Relaxed surfaces of HfPd2Cu (I4/mmm)

Miller indices refer to the conventional cell with roughly a = 4.0 Å, c = 7.8 Å. A slab's termination, or an adsorbate's site, needn't be the most stable one. Unless it was free, the lattice is the bulk crystal's, which may come from another functional.

A (112) slab (4 Cu, 4 Hf and 8 Pd atoms), relaxed in r2SCAN:
16
Lattice="4.7944 0 0 0 5.5993 0 0 0 21.8183" pbc="T T F"
Pd 2.549 1.439 7.506
Cu 0.111 2.8 7.507
Pd 2.549 4.161 7.506
Hf 0.099 0 7.594
Cu 3.129 0 9.731
Hf 3.157 2.8 9.721
Pd 0.752 1.396 9.785
Pd 0.752 4.203 9.785
Pd 3.933 1.404 12.033
Pd 3.933 4.196 12.033
Hf 1.528 0 12.097
Cu 1.555 2.8 12.087
Hf 4.586 2.8 14.225
Cu 4.574 0 14.312
Pd 2.136 1.361 14.312
Pd 2.136 4.238 14.312

A (112) slab with O added as an adsorbate (8 Cu, 8 Hf, 1 O and 16 Pd atoms), relaxed in r2SCAN with the first 16 atoms held:
33
Lattice="4.7944 5.5993 0 -4.7944 5.5993 0 0 0 21.8183" pbc="T T F"
Cu 0.111 2.8 6.257
Pd -2.246 4.161 6.256
Pd 2.549 4.161 6.256
Hf -4.696 5.599 6.344
Hf 0.099 5.599 6.344
Pd -2.246 7.038 6.256
Pd 2.549 7.038 6.256
Cu 0.111 8.399 6.257
Pd 0.752 1.396 8.535
Hf -1.638 2.8 8.471
Pd 0.752 4.203 8.535
Cu -1.665 5.599 8.481
Cu 3.129 5.599 8.481
Pd 0.752 6.995 8.535
Hf -1.638 8.399 8.471
Pd 0.752 9.803 8.535
Pd -0.901 1.411 10.732
Cu 1.53 2.823 10.837
Pd -0.876 4.195 10.801
Hf -3.272 5.615 10.829
Hf 1.518 5.615 10.825
Pd -0.853 7.009 10.823
Cu 1.548 8.422 10.819
Pd -0.895 9.813 10.769
Cu 4.581 5.646 13.048
Pd -2.663 6.993 13.018
Pd 2.179 7.035 13.015
Hf -0.202 8.47 12.965
Hf -0.188 2.825 13.082
Pd -2.723 4.265 13.059
Pd 2.291 4.282 13.082
Cu -0.217 5.721 13.121
O 0.35 4.237 14.232

A (112) slab with O added as an adsorbate (8 Cu, 8 Hf, 1 O and 16 Pd atoms), relaxed in r2SCAN with the first 16 atoms held:
33
Lattice="4.7944 5.5993 0 -4.7944 5.5993 0 0 0 21.8183" pbc="T T F"
Cu 0.111 2.8 6.257
Pd -2.246 4.161 6.256
Pd 2.549 4.161 6.256
Hf -4.696 5.599 6.344
Hf 0.099 5.599 6.344
Pd -2.246 7.038 6.256
Pd 2.549 7.038 6.256
Cu 0.111 8.399 6.257
Pd 0.752 1.396 8.535
Hf -1.638 2.8 8.471
Pd 0.752 4.203 8.535
Cu -1.665 5.599 8.481
Cu 3.129 5.599 8.481
Pd 0.752 6.995 8.535
Hf -1.638 8.399 8.471
Pd 0.752 9.803 8.535
Pd -0.9 9.812 10.737
Pd -0.911 1.414 10.757
Pd -0.905 4.184 10.795
Hf 1.485 5.608 10.831
Pd -0.885 7.006 10.802
Cu 1.534 8.428 10.828
Cu 1.533 2.814 10.853
Hf -3.288 5.607 10.864
Hf -0.236 8.445 12.946
Pd 2.228 4.248 13.041
Pd 2.128 6.982 13
Hf -0.236 2.84 13.106
Pd -2.809 4.242 13.119
Cu 4.536 5.631 13.051
Cu -0.238 5.685 13.131
Pd -2.714 6.997 13.078
O -0.817 4.194 14.28

A (112) slab with O added as an adsorbate (8 Cu, 8 Hf, 1 O and 16 Pd atoms), relaxed in r2SCAN with the first 16 atoms held:
33
Lattice="4.7944 5.5993 0 -4.7944 5.5993 0 0 0 21.8183" pbc="T T F"
Cu 0.111 2.8 6.257
Pd -2.246 4.161 6.256
Pd 2.549 4.161 6.256
Hf -4.696 5.599 6.344
Hf 0.099 5.599 6.344
Pd -2.246 7.038 6.256
Pd 2.549 7.038 6.256
Cu 0.111 8.399 6.257
Pd 0.752 1.396 8.535
Hf -1.638 2.8 8.471
Pd 0.752 4.203 8.535
Cu -1.665 5.599 8.481
Cu 3.129 5.599 8.481
Pd 0.752 6.995 8.535
Hf -1.638 8.399 8.471
Pd 0.752 9.803 8.535
Pd -0.911 1.405 10.755
Cu 1.518 2.8 10.813
Pd -0.911 4.194 10.755
Hf -3.306 5.604 10.849
Hf 1.488 5.595 10.849
Pd -0.922 7.012 10.803
Cu 1.54 8.399 10.815
Pd -0.922 9.786 10.803
Hf -0.243 2.8 12.945
Cu -0.228 5.585 12.992
Cu 4.566 5.614 12.992
Pd -2.625 4.245 13.061
Pd 2.029 4.223 13.072
Pd -2.765 6.976 13.072
Pd 2.17 6.954 13.061
Hf -0.189 8.399 13.127
O -1.462 8.399 14.457

A (112) slab with CO added as an adsorbate (1 C, 8 Cu, 8 Hf, 1 O and 16 Pd atoms), relaxed in r2SCAN with the first 16 atoms held:
34
Lattice="4.7944 5.5993 0 -4.7944 5.5993 0 0 0 21.8183" pbc="T T F"
Cu 0.111 2.8 6.257
Pd -2.246 4.161 6.256
Pd 2.549 4.161 6.256
Hf -4.696 5.599 6.344
Hf 0.099 5.599 6.344
Pd -2.246 7.038 6.256
Pd 2.549 7.038 6.256
Cu 0.111 8.399 6.257
Pd 0.752 1.396 8.535
Hf -1.638 2.8 8.471
Pd 0.752 4.203 8.535
Cu -1.665 5.599 8.481
Cu 3.129 5.599 8.481
Pd 0.752 6.995 8.535
Hf -1.638 8.399 8.471
Pd 0.752 9.803 8.535
Pd -0.9 1.406 10.795
Cu 1.553 2.8 10.832
Pd -0.9 4.193 10.795
Hf -3.298 5.605 10.845
Hf 1.496 5.594 10.845
Pd -0.886 7.002 10.765
Pd -0.886 9.797 10.765
Cu 1.523 8.399 10.851
Hf -0.172 2.8 13.037
Cu -0.232 5.601 13.036
Cu 4.563 5.597 13.036
Hf -0.268 8.399 12.959
Pd -2.706 4.228 13.102
Pd 2.137 4.251 13.067
Pd -2.658 6.947 13.066
Pd 2.088 6.97 13.102
C -1.722 2.799 14.674
O -2.281 2.799 15.697

A (112) slab with CO added as an adsorbate (1 C, 8 Cu, 8 Hf, 1 O and 16 Pd atoms), relaxed in r2SCAN with the first 16 atoms held:
34
Lattice="4.7944 5.5993 0 -4.7944 5.5993 0 0 0 21.8183" pbc="T T F"
Cu 0.111 2.8 6.257
Pd -2.246 4.161 6.256
Pd 2.549 4.161 6.256
Hf -4.696 5.599 6.344
Hf 0.099 5.599 6.344
Pd -2.246 7.038 6.256
Pd 2.549 7.038 6.256
Cu 0.111 8.399 6.257
Pd 0.752 1.396 8.535
Hf -1.638 2.8 8.471
Pd 0.752 4.203 8.535
Cu -1.665 5.599 8.481
Cu 3.129 5.599 8.481
Pd 0.752 6.995 8.535
Hf -1.638 8.399 8.471
Pd 0.752 9.803 8.535
Pd -0.883 1.403 10.763
Cu 1.521 2.8 10.849
Pd -0.882 4.196 10.763
Hf -3.283 5.596 10.837
Hf 1.511 5.603 10.837
Pd -0.871 7.008 10.796
Cu 1.551 8.399 10.828
Pd -0.871 9.79 10.796
Hf -0.215 2.799 13.037
Pd -2.624 4.244 13.049
Cu -0.198 5.598 13.027
Cu 4.597 5.601 13.027
Hf -0.12 8.399 12.999
Pd 2.223 4.232 13.073
Pd -2.571 6.966 13.074
Pd 2.17 6.954 13.051
C 1.351 2.8 14.636
O 2.027 2.799 15.596
